Relaxed structures from a DFT study of Si substituting for Al at the Σ3 (112)[1-10] symmetric tilt grain boundary in CsCl-type RhAl

They can include metastable forms and reference structures, such as a clean host or a free molecule. Learned potentials proposed many of the starting structures, and made any amorphous part.

A periodic cell (Al95Rh96Si), relaxed in r2SCAN with the first 24 atoms held:
192
Lattice="8.4246 5.159 0 -8.4246 5.159 0 0 0 29.5467" pbc="T T T"
Rh -2.107 2.631 0
Rh 2.106 2.631 0
Al -6.319 5.204 0
Al -2.106 5.204 0
Al 2.106 5.204 0
Al 6.318 5.204 0
Rh -2.106 7.79 0
Rh 2.106 7.79 0
Al 0 1.769 1.339
Al -4.212 6.928 1.339
Al 0 6.928 1.339
Al 4.212 6.928 1.339
Rh -4.213 4.329 1.374
Rh 0 4.329 1.374
Rh 4.213 4.329 1.374
Rh 0 9.488 1.374
Al 0 1.769 28.207
Rh -4.213 4.329 28.173
Rh 0 4.329 28.173
Rh 4.213 4.329 28.173
Al -4.212 6.928 28.207
Al 0 6.928 28.207
Al 4.212 6.928 28.207
Rh 0 9.488 28.173
Al -2.106 3.458 2.481
Al 2.107 3.458 2.481
Rh -6.318 6.051 2.51
Rh -2.106 6.051 2.51
Rh 2.107 6.051 2.511
Rh 6.319 6.051 2.511
Al -2.105 8.617 2.481
Al 2.107 8.617 2.481
Al 0.001 0.013 3.728
Al -4.211 5.172 3.728
Al 0.001 5.172 3.728
Al 4.214 5.172 3.728
Rh -4.212 2.586 3.777
Rh 0.001 2.586 3.776
Rh 4.213 2.586 3.775
Rh 0.001 7.745 3.776
Al -2.105 1.72 4.946
Al 2.108 1.72 4.945
Al -2.105 6.879 4.945
Al 2.108 6.879 4.946
Rh -6.317 4.304 4.956
Rh -2.105 4.304 4.956
Rh 2.108 4.304 4.956
Rh 6.32 4.304 4.956
Rh 0.002 0.852 6.178
Al -4.21 3.439 6.176
Al 0.002 3.439 6.176
Al 4.215 3.438 6.174
Rh -4.21 6.011 6.177
Rh 0.003 6.011 6.178
Rh 4.215 6.01 6.18
Al 0.002 8.598 6.176
Rh -2.103 2.57 7.39
Rh 2.11 2.571 7.388
Al -6.315 5.15 7.386
Al -2.103 5.15 7.386
Al 2.109 5.15 7.388
Al 6.322 5.15 7.388
Rh -2.103 7.729 7.389
Rh 2.109 7.729 7.39
Al 0.005 1.703 8.599
Rh -4.208 4.288 8.6
Rh 0.003 4.29 8.6
Rh 4.216 4.285 8.601
Al -4.208 6.861 8.6
Al 0.004 6.862 8.599
Al 4.216 6.862 8.6
Rh 0.005 9.448 8.6
Al -2.102 3.423 9.832
Al 2.11 3.422 9.829
Rh -6.311 5.998 9.82
Rh -2.104 5.998 9.82
Rh 2.109 5.996 9.826
Rh 6.325 5.996 9.826
Al -2.099 8.582 9.829
Al 2.113 8.582 9.832
Rh 0.005 2.559 11.001
Al -4.207 5.13 11.047
Al 0.01 5.125 11.049
Al 4.218 5.142 11.025
Rh -4.206 7.73 11.022
Rh 0.006 7.718 11.001
Rh 4.218 7.712 11.009
Al 0 10.284 11.049
Al -2.108 1.68 12.302
Al 2.093 1.67 12.277
Rh 2.147 4.229 12.282
Rh 6.29 4.229 12.282
Rh -6.304 4.252 12.269
Rh -2.108 4.252 12.27
Al -2.079 6.829 12.277
Al 2.122 6.839 12.302
Rh 0.001 0.812 13.395
Si 4.219 3.344 13.405
Al -4.206 3.355 13.443
Al 0.009 3.374 13.43
Rh 4.22 5.891 13.408
Rh -4.204 6.029 13.384
Rh 0.015 5.971 13.395
Al 0.004 8.533 13.43
Rh 2.178 2.546 14.737
Rh -2.157 7.705 14.737
Rh -2.092 2.534 14.771
Al -6.306 5.119 14.773
Al -2.101 5.119 14.773
Al 2.099 5.13 14.794
Al 6.343 5.13 14.794
Rh 2.111 7.693 14.771
Rh 0.018 0.849 16.149
Al -4.205 3.407 16.118
Al 0.012 3.402 16.11
Al 4.22 3.428 16.083
Rh -4.205 6.003 16.147
Rh -0.003 6.007 16.148
Al 0.002 8.561 16.11
Rh 4.22 6.015 16.164
Al 2.118 1.714 17.248
Al -2.105 6.873 17.248
Al -2.095 1.713 17.258
Rh -6.312 4.277 17.282
Rh -2.1 4.277 17.282
Rh 2.114 4.274 17.277
Rh 6.324 4.274 17.277
Al 2.109 6.872 17.258
Rh 0.008 2.583 18.547
Rh 4.219 2.585 18.542
Al -8.419 5.155 18.498
Al -4.207 5.157 18.5
Al 0.006 5.155 18.498
Al 4.218 5.156 18.502
Rh 0.004 7.742 18.547
Rh -4.206 2.586 18.554
Al -2.1 3.445 19.718
Al 2.113 3.444 19.717
Rh -6.313 6.02 19.726
Rh -2.101 6.019 19.726
Rh 2.11 6.019 19.727
Rh 6.324 6.019 19.727
Al -2.102 8.603 19.717
Al 2.111 8.604 19.718
Al 0.005 1.723 20.947
Rh 0.004 4.309 20.948
Rh 4.216 4.31 20.948
Al -4.208 6.883 20.944
Al 0.004 6.882 20.947
Al 4.217 6.882 20.948
Rh 0.004 9.468 20.948
Rh -4.208 4.311 20.951
Rh -2.102 2.588 22.16
Rh 2.11 2.588 22.159
Al -6.315 5.168 22.159
Al -2.103 5.168 22.159
Al 2.11 5.167 22.16
Al 6.322 5.167 22.16
Rh -2.103 7.747 22.159
Rh 2.109 7.747 22.16
Rh 0.003 0.867 23.37
Al -4.21 3.454 23.372
Al 0.003 3.453 23.371
Al 4.215 3.453 23.371
Rh -4.21 6.026 23.37
Rh 0.003 6.026 23.37
Rh 4.215 6.026 23.37
Al 0.003 8.612 23.371
Al -2.104 1.731 24.601
Al 2.108 1.731 24.601
Rh -6.317 4.315 24.592
Rh -2.104 4.315 24.592
Rh 2.108 4.315 24.592
Rh 6.32 4.315 24.592
Al -2.104 6.89 24.601
Al 2.108 6.89 24.601
Al 0.001 0.021 25.82
Rh -4.211 2.594 25.771
Rh 0.001 2.594 25.771
Rh 4.213 2.595 25.771
Al -4.211 5.18 25.819
Al 0.001 5.179 25.82
Al 4.214 5.179 25.82
Rh 0.001 7.753 25.771
Rh -6.318 6.056 27.036
Rh -2.105 6.056 27.036
Rh 2.107 6.056 27.036
Rh 6.319 6.056 27.036
Al -2.106 3.462 27.066
Al 2.107 3.462 27.066
Al -2.106 8.621 27.065
Al 2.107 8.621 27.065

A periodic cell (Al95Rh96Si), relaxed in r2SCAN with the first 24 atoms held:
192
Lattice="8.4246 5.159 0 -8.4246 5.159 0 0 0 29.5467" pbc="T T T"
Rh -2.107 2.631 0
Rh 2.106 2.631 0
Al -6.319 5.204 0
Al -2.106 5.204 0
Al 2.106 5.204 0
Al 6.318 5.204 0
Rh -2.106 7.79 0
Rh 2.106 7.79 0
Al 0 1.769 1.339
Al -4.212 6.928 1.339
Al 0 6.928 1.339
Al 4.212 6.928 1.339
Rh -4.213 4.329 1.374
Rh 0 4.329 1.374
Rh 4.213 4.329 1.374
Rh 0 9.488 1.374
Al 0 1.769 28.207
Rh -4.213 4.329 28.173
Rh 0 4.329 28.173
Rh 4.213 4.329 28.173
Al -4.212 6.928 28.207
Al 0 6.928 28.207
Al 4.212 6.928 28.207
Rh 0 9.488 28.173
Al -2.106 3.462 2.482
Al 2.107 3.462 2.481
Rh -6.318 6.055 2.511
Rh -2.106 6.055 2.51
Rh 2.107 6.055 2.511
Rh 6.319 6.055 2.511
Al -2.105 8.621 2.481
Al 2.107 8.621 2.481
Al 0.001 0.019 3.727
Al -4.211 5.178 3.727
Al 0.001 5.178 3.727
Al 4.214 5.178 3.727
Rh -4.212 2.593 3.776
Rh 0.001 2.592 3.776
Rh 4.213 2.593 3.776
Rh 0.001 7.752 3.776
Al -2.104 1.73 4.946
Al 2.108 1.73 4.946
Al -2.104 6.888 4.944
Al 2.108 6.889 4.946
Rh -6.316 4.314 4.956
Rh -2.104 4.314 4.956
Rh 2.108 4.314 4.956
Rh 6.32 4.313 4.957
Rh 0.003 0.864 6.179
Al -4.209 3.451 6.174
Al 0.002 3.451 6.174
Al 4.214 3.451 6.175
Rh -4.209 6.024 6.179
Rh 0.002 6.024 6.179
Rh 4.215 6.023 6.179
Al 0.003 8.61 6.175
Rh -2.103 2.587 7.39
Rh 2.109 2.587 7.39
Al -6.313 5.166 7.387
Al -2.103 5.168 7.393
Al 2.108 5.167 7.387
Al 6.322 5.167 7.386
Rh -2.103 7.742 7.391
Rh 2.11 7.746 7.39
Al 0.004 1.721 8.6
Rh -4.205 4.309 8.598
Rh 0.001 4.309 8.598
Rh 4.214 4.306 8.602
Al -4.207 6.88 8.601
Al 0.004 6.88 8.601
Al 4.217 6.88 8.6
Rh 0.007 9.465 8.602
Al -2.101 3.443 9.829
Al 2.117 3.438 9.832
Rh -6.312 6.02 9.823
Rh 2.11 6.02 9.823
Rh 6.324 6.015 9.826
Al -2.101 8.614 9.806
Al 2.106 8.597 9.832
Rh -2.101 6.031 9.863
Rh -4.204 2.578 10.999
Rh 0.004 2.578 10.999
Al -4.222 5.138 11.031
Al 0.021 5.138 11.031
Al 4.219 5.149 11.047
Rh -4.176 7.73 11.009
Rh -0.024 7.73 11.009
Al 0.005 10.308 11.047
Al -2.099 1.708 12.291
Al 2.118 1.708 12.297
Rh 6.325 4.215 12.262
Rh -6.306 4.276 12.266
Rh -2.1 4.304 12.255
Rh 2.106 4.276 12.266
Si -2.099 6.873 12.308
Al 2.108 6.867 12.297
Rh 0.003 0.839 13.391
Al -4.199 3.408 13.436
Al 0.001 3.408 13.436
Al 4.2 3.422 13.447
Rh -4.142 6.031 13.356
Rh -0.054 6.031 13.356
Rh 4.226 5.998 13.391
Al 0.027 8.58 13.446
Rh -2.096 7.694 14.732
Rh -2.096 2.534 14.769
Rh 2.115 2.535 14.768
Al -6.302 5.122 14.771
Al -2.096 5.106 14.796
Al 2.108 5.122 14.771
Al 6.328 5.118 14.771
Rh 2.117 7.694 14.768
Rh 0.007 0.82 16.144
Al -4.208 3.377 16.115
Al 0.01 3.377 16.115
Al 4.22 3.377 16.114
Rh -4.207 5.976 16.134
Rh 0.01 5.977 16.134
Rh 4.22 5.979 16.144
Al 0.006 8.536 16.114
Al -2.099 6.849 17.243
Al -2.099 1.689 17.251
Al 2.113 1.691 17.251
Rh -6.313 4.256 17.283
Rh -2.1 4.256 17.283
Rh 2.114 4.256 17.282
Rh 6.325 4.251 17.277
Al 2.113 6.85 17.251
Rh 0.006 2.56 18.547
Al -4.207 5.135 18.495
Al 0.006 5.135 18.495
Al 4.218 5.134 18.498
Rh -4.205 7.718 18.544
Rh 0.005 7.718 18.544
Rh 4.219 7.719 18.547
Al 0.005 10.293 18.498
Al -2.101 3.426 19.718
Al 2.111 3.426 19.716
Rh -6.313 6.001 19.726
Rh -2.101 6 19.724
Rh 2.111 6.001 19.726
Rh 6.323 6 19.725
Al -2.101 8.584 19.715
Al 2.111 8.585 19.716
Al 0.004 1.706 20.947
Rh -4.208 4.292 20.947
Rh 0.004 4.293 20.947
Rh 4.216 4.292 20.947
Al -4.208 6.864 20.946
Al 0.004 6.864 20.946
Al 4.216 6.865 20.947
Rh 0.004 9.451 20.947
Rh -2.103 2.574 22.159
Rh 2.11 2.574 22.158
Al -6.315 5.153 22.158
Al -2.103 5.153 22.158
Al 2.11 5.153 22.158
Al 6.322 5.153 22.158
Rh -2.103 7.732 22.158
Rh 2.109 7.733 22.158
Rh 0.003 0.855 23.369
Al -4.21 3.442 23.37
Al 0.002 3.442 23.37
Al 4.215 3.441 23.37
Rh -4.21 6.014 23.369
Rh 0.003 6.014 23.369
Rh 4.215 6.014 23.369
Al 0.002 8.601 23.37
Al -2.104 1.722 24.601
Al 2.108 1.722 24.601
Rh -6.317 4.306 24.591
Rh -2.104 4.306 24.591
Rh 2.108 4.306 24.591
Rh 6.32 4.306 24.591
Al -2.104 6.881 24.6
Al 2.108 6.881 24.6
Al 0.001 0.014 25.819
Rh -4.211 2.588 25.77
Rh 0.001 2.588 25.77
Rh 4.213 2.588 25.77
Al -4.211 5.173 25.819
Al 0.001 5.173 25.819
Al 4.214 5.173 25.819
Rh 0.001 7.747 25.77
Rh -6.318 6.052 27.036
Rh -2.106 6.052 27.036
Rh 2.107 6.052 27.036
Rh 6.319 6.052 27.036
Al -2.106 3.459 27.065
Al 2.107 3.459 27.065
Al -2.106 8.618 27.065
Al 2.107 8.618 27.065

A periodic cell (Al95Rh96Si), relaxed in r2SCAN with the first 24 atoms held:
192
Lattice="8.4246 5.159 0 -8.4246 5.159 0 0 0 29.5467" pbc="T T T"
Rh -2.107 2.631 0
Rh 2.106 2.631 0
Al -6.319 5.204 0
Al -2.106 5.204 0
Al 2.106 5.204 0
Al 6.318 5.204 0
Rh -2.106 7.79 0
Rh 2.106 7.79 0
Al 0 1.769 1.339
Al -4.212 6.928 1.339
Al 0 6.928 1.339
Al 4.212 6.928 1.339
Rh -4.213 4.329 1.374
Rh 0 4.329 1.374
Rh 4.213 4.329 1.374
Rh 0 9.488 1.374
Al 0 1.769 28.207
Rh -4.213 4.329 28.173
Rh 0 4.329 28.173
Rh 4.213 4.329 28.173
Al -4.212 6.928 28.207
Al 0 6.928 28.207
Al 4.212 6.928 28.207
Rh 0 9.488 28.173
Al -2.106 3.46 2.481
Al 2.107 3.46 2.481
Rh -6.318 6.053 2.511
Rh -2.106 6.053 2.511
Rh 2.107 6.053 2.511
Rh 6.319 6.053 2.51
Al -2.106 8.619 2.481
Al 2.106 8.619 2.481
Al 0.001 0.016 3.727
Al -4.211 5.175 3.728
Al 0.001 5.175 3.728
Al 4.213 5.175 3.727
Rh -4.212 2.59 3.776
Rh 0 2.59 3.776
Rh 4.213 2.59 3.776
Rh 0.001 7.748 3.776
Al -2.105 1.725 4.946
Al 2.108 1.725 4.946
Al -2.105 6.884 4.947
Al 2.107 6.884 4.946
Rh -6.317 4.309 4.956
Rh -2.105 4.309 4.956
Rh 2.108 4.309 4.956
Rh 6.32 4.309 4.955
Rh 0.002 0.859 6.178
Al -4.21 3.445 6.176
Al 0.002 3.445 6.176
Al 4.215 3.445 6.176
Rh -4.21 6.017 6.178
Rh 0.002 6.017 6.178
Rh 4.215 6.018 6.178
Al 0.002 8.604 6.176
Rh -2.103 2.578 7.389
Rh 2.11 2.579 7.388
Al -6.316 5.158 7.388
Al -2.103 5.158 7.389
Al 2.109 5.158 7.388
Al 6.321 5.157 7.386
Rh -2.103 7.737 7.39
Rh 2.109 7.737 7.388
Al 0.005 1.711 8.599
Rh -4.209 4.297 8.601
Rh 0.004 4.297 8.601
Rh 4.217 4.298 8.6
Al -4.208 6.871 8.6
Al 0.003 6.87 8.6
Al 4.215 6.87 8.599
Rh 0.002 9.457 8.6
Al -2.101 3.434 9.829
Al 2.113 3.433 9.829
Rh -6.314 6.008 9.822
Rh -2.102 6.007 9.823
Rh 2.111 6.008 9.822
Rh 6.323 6.004 9.821
Al -2.101 8.593 9.838
Al 2.109 8.592 9.829
Rh 0.009 2.568 11.002
Al -4.207 5.143 11.048
Al 0.004 5.143 11.048
Al 4.219 5.139 11.048
Rh -4.204 7.729 11
Rh 0.003 7.729 11
Rh 4.214 7.727 11.002
Al 0.003 10.298 11.047
Al -2.1 1.711 12.264
Al 2.105 1.694 12.298
Rh -6.315 4.266 12.265
Rh -2.1 4.261 12.273
Rh 2.114 4.266 12.265
Rh 6.324 4.274 12.306
Al -2.1 6.862 12.299
Al 2.12 6.853 12.298
Rh -0.029 0.815 13.405
Al -4.206 3.386 13.434
Al 0.006 3.386 13.434
Al 4.202 3.378 13.43
Rh -4.202 5.988 13.398
Rh 0.004 5.988 13.398
Rh 4.256 5.974 13.405
Al 0.023 8.536 13.429
Rh -2.097 2.474 14.773
Rh 2.111 2.535 14.773
Al -6.311 5.122 14.773
Al -2.098 5.126 14.773
Al 2.116 5.122 14.773
Si 6.328 5.136 14.773
Rh 2.119 7.693 14.773
Rh -2.097 7.772 14.774
Rh -0.029 0.817 16.142
Al -4.206 3.387 16.113
Al 0.006 3.387 16.113
Al 4.202 3.38 16.117
Rh -4.202 5.99 16.149
Rh 0.004 5.99 16.149
Rh 4.255 5.976 16.142
Al 0.023 8.538 16.117
Al 2.105 1.695 17.248
Rh 6.324 4.275 17.241
Al -2.1 6.863 17.248
Al 2.12 6.854 17.249
Al -2.1 1.712 17.282
Rh -6.315 4.267 17.282
Rh -2.1 4.262 17.274
Rh 2.114 4.267 17.282
Rh 0.009 2.569 18.545
Al -4.207 5.144 18.499
Al 0.004 5.144 18.499
Al 4.219 5.141 18.499
Rh -4.204 7.73 18.546
Rh 0.003 7.73 18.547
Rh 4.214 7.728 18.545
Al 0.003 10.3 18.499
Al -2.102 3.435 19.718
Al 2.113 3.435 19.718
Rh -6.314 6.009 19.725
Rh -2.102 6.008 19.724
Rh 2.11 6.01 19.725
Rh 6.323 6.006 19.725
Al -2.102 8.594 19.709
Al 2.108 8.594 19.718
Al 0.005 1.712 20.948
Rh -4.209 4.298 20.946
Rh 0.004 4.298 20.946
Rh 4.217 4.299 20.947
Al -4.208 6.872 20.947
Al 0.003 6.872 20.947
Al 4.215 6.872 20.948
Rh 0.002 9.458 20.947
Rh -2.103 2.579 22.158
Rh 2.11 2.58 22.158
Al -6.316 5.159 22.159
Al -2.103 5.159 22.158
Al 2.11 5.159 22.159
Al 6.321 5.158 22.161
Rh -2.103 7.738 22.157
Rh 2.109 7.739 22.159
Rh 0.002 0.859 23.369
Al -4.21 3.446 23.371
Al 0.002 3.446 23.371
Al 4.215 3.446 23.371
Rh -4.21 6.018 23.369
Rh 0.002 6.018 23.369
Rh 4.215 6.019 23.369
Al 0.002 8.605 23.371
Al -2.105 1.726 24.601
Al 2.108 1.726 24.601
Rh -6.317 4.31 24.591
Rh -2.104 4.31 24.591
Rh 2.108 4.31 24.591
Rh 6.32 4.309 24.591
Al -2.105 6.885 24.6
Al 2.108 6.885 24.601
Al 0.001 0.017 25.819
Rh -4.212 2.591 25.77
Rh 0.001 2.591 25.77
Rh 4.213 2.59 25.77
Al -4.211 5.176 25.819
Al 0.001 5.176 25.819
Al 4.214 5.176 25.819
Rh 0.001 7.749 25.77
Rh -6.318 6.054 27.036
Rh -2.106 6.053 27.036
Rh 2.107 6.054 27.036
Rh 6.319 6.054 27.036
Al -2.106 3.46 27.065
Al 2.107 3.46 27.065
Al -2.106 8.619 27.066
Al 2.107 8.619 27.065

A slab (Al95Rh96Si), relaxed in r2SCAN with the first 24 atoms held:
192
Lattice="8.4246 5.159 0 -8.4246 5.159 0 0 0 41.01" pbc="T T F"
Rh -4.213 4.344 18.525
Rh 0 4.344 18.525
Rh 4.213 4.344 18.525
Rh 0 9.503 18.525
Al 0 1.785 18.557
Al -4.212 6.944 18.557
Al 0 6.944 18.557
Al 4.212 6.944 18.557
Rh -2.107 2.648 19.896
Rh 2.106 2.648 19.896
Al -6.319 5.22 19.896
Al -2.106 5.22 19.896
Al 2.106 5.22 19.896
Al 6.318 5.22 19.896
Rh -2.106 7.807 19.896
Rh 2.106 7.807 19.896
Al 0 1.784 21.236
Al -4.212 6.943 21.236
Al 0 6.943 21.236
Al 4.212 6.943 21.236
Rh -4.213 4.344 21.27
Rh 0 4.344 21.27
Rh 4.213 4.344 21.27
Rh 0 9.503 21.27
Al 0.003 3.417 6.51
Al 4.205 3.442 6.512
Al -0.017 8.576 6.51
Rh 0.011 0.818 6.591
Si -4.219 3.441 6.634
Rh -4.22 5.91 6.603
Rh -0.026 5.977 6.591
Rh 4.204 6.11 6.581
Al -2.087 1.666 7.523
Al 2.111 1.671 7.512
Al -2.127 6.83 7.512
Al 2.071 6.826 7.524
Rh -6.303 4.205 7.641
Rh -2.136 4.205 7.641
Rh 2.112 4.239 7.643
Rh 6.297 4.238 7.643
Al 4.204 5.16 8.842
Rh -0.003 2.572 8.91
Al -4.221 5.16 8.891
Al -0.005 5.155 8.861
Al 8.413 5.155 8.861
Rh -4.221 7.718 8.896
Rh -0.014 7.731 8.91
Rh 4.204 7.73 8.915
Al -2.108 3.44 10.042
Al 2.102 3.442 10.033
Al -2.118 8.601 10.033
Al 2.092 8.599 10.042
Rh -6.33 6.024 10.097
Rh -2.111 6.024 10.097
Rh 2.102 6.027 10.101
Rh 6.307 6.027 10.101
Al -0.008 1.724 11.295
Rh -4.22 4.297 11.306
Rh -0.005 4.303 11.302
Rh 4.205 4.297 11.294
Al -4.219 6.881 11.293
Al -0.006 6.883 11.295
Al 4.205 6.877 11.307
Rh -0.009 9.461 11.302
Rh -2.112 2.601 12.523
Rh 2.1 2.601 12.519
Al -6.326 5.173 12.501
Al -2.111 5.173 12.501
Al 2.1 5.172 12.501
Al 6.312 5.172 12.501
Rh -2.113 7.76 12.519
Rh 2.099 7.76 12.524
Rh -0.005 0.875 13.72
Al -4.217 3.461 13.726
Al -0.004 3.462 13.722
Al 4.207 3.461 13.719
Rh -4.217 6.033 13.719
Rh -0.005 6.034 13.72
Rh 4.207 6.031 13.721
Al -0.006 8.621 13.722
Al -2.109 1.743 14.949
Al 2.103 1.743 14.947
Rh -6.322 4.33 14.945
Rh -2.11 4.33 14.945
Rh 2.103 4.329 14.945
Rh 6.314 4.329 14.945
Al -2.11 6.902 14.947
Al 2.102 6.902 14.949
Rh -4.215 2.606 16.124
Rh -0.002 2.607 16.123
Rh 4.21 2.606 16.122
Rh -0.003 7.765 16.123
Al -0.003 0.033 16.169
Al -4.215 5.192 16.169
Al -0.002 5.192 16.169
Al 4.21 5.192 16.17
Al -2.107 3.476 17.414
Al 2.105 3.476 17.413
Rh -6.32 6.069 17.387
Rh -2.108 6.069 17.387
Rh 2.105 6.069 17.388
Rh 6.317 6.069 17.388
Al -2.107 8.635 17.413
Al 2.105 8.635 17.413
Al -2.107 3.475 22.377
Al 2.105 3.475 22.377
Rh -6.32 6.069 22.406
Rh -2.107 6.069 22.406
Rh 2.105 6.069 22.406
Rh 6.317 6.069 22.406
Al -2.107 8.634 22.377
Al 2.105 8.634 22.377
Al -0.002 0.033 23.624
Al -4.215 5.192 23.624
Al -0.002 5.192 23.625
Al 4.21 5.192 23.625
Rh -4.214 2.607 23.671
Rh -0.002 2.607 23.671
Rh 4.21 2.607 23.671
Rh -0.002 7.766 23.671
Al -2.109 1.742 24.841
Al 2.103 1.742 24.841
Al -2.109 6.901 24.841
Al 2.103 6.901 24.841
Rh -6.321 4.326 24.851
Rh -2.109 4.326 24.851
Rh 2.103 4.326 24.851
Rh 6.315 4.326 24.851
Rh -0.004 0.879 26.071
Al -4.216 3.464 26.075
Al -0.004 3.464 26.075
Al 4.208 3.464 26.075
Rh -4.216 6.038 26.071
Rh -0.004 6.038 26.071
Rh 4.208 6.038 26.071
Al -0.004 8.623 26.075
Rh -2.111 2.594 27.281
Rh 2.101 2.594 27.28
Al -6.324 5.175 27.281
Al -2.111 5.175 27.281
Al 2.101 5.175 27.281
Al 6.313 5.175 27.281
Rh -2.111 7.753 27.281
Rh 2.101 7.753 27.28
Al -0.006 1.73 28.509
Rh -4.219 4.317 28.489
Rh -0.006 4.317 28.489
Rh 4.206 4.317 28.489
Al -4.218 6.889 28.509
Al -0.006 6.889 28.509
Al 4.207 6.889 28.509
Rh -0.006 9.476 28.489
Al -2.113 3.44 29.714
Al 2.1 3.439 29.714
Rh -6.325 6.019 29.702
Rh -2.113 6.019 29.702
Rh 2.099 6.019 29.702
Rh 6.312 6.019 29.702
Al -2.113 8.598 29.714
Al 2.1 8.598 29.714
Rh -0.007 2.582 30.906
Rh 4.205 2.582 30.906
Rh -0.007 7.741 30.906
Rh 4.205 7.741 30.906
Al -4.219 5.159 30.971
Al -0.007 5.159 30.972
Al 4.205 5.159 30.972
Al 8.417 5.159 30.971
Rh -6.326 4.287 32.092
Rh -2.114 4.287 32.092
Rh 2.099 4.287 32.092
Rh 6.311 4.287 32.092
Al -2.113 1.713 32.15
Al 2.099 1.713 32.15
Al -2.113 6.872 32.15
Al 2.099 6.872 32.15
Rh -0.005 0.791 33.357
Rh -4.218 5.95 33.357
Rh -0.005 5.95 33.357
Rh 4.207 5.95 33.357
Al -4.219 3.394 33.481
Al -0.006 3.394 33.481
Al 4.206 3.394 33.481
Al -0.006 8.553 33.481
Rh -2.112 2.553 34.42
Rh 2.1 2.553 34.419
Rh -2.112 7.712 34.419
Rh 2.1 7.712 34.419
Al -6.324 5.142 34.494
Al -2.112 5.142 34.494
Al 2.101 5.142 34.494
Al 6.313 5.142 34.494
